Relaxed crystal structures

Mg2SeS (P4/mmm), relaxed in r2SCAN+rVV10:
{"group": "P4/mmm", "cell": {"a": 3.768, "c": 5.325}, "sites": [["Se", "1a", 0, 0, 0], ["S", "1d", 0.5, 0.5, 0.5], ["Mg", "1c", 0.5, 0.5, 0], ["Mg", "1b", 0, 0, 0.5]]}

Mg4TeS3 (P-6m2), relaxed in r2SCAN+rVV10:
{"group": "P-6m2", "cell": {"a": 3.772, "c": 12.733}, "sites": [["Mg", "2g", 0, 0, 0.1422], ["Mg", "2g", 0, 0, 0.3808], ["Te", "1c", "1/3", "2/3", 0], ["S", "2i", "2/3", "1/3", 0.2616], ["S", "1d", "1/3", "2/3", 0.5]]}
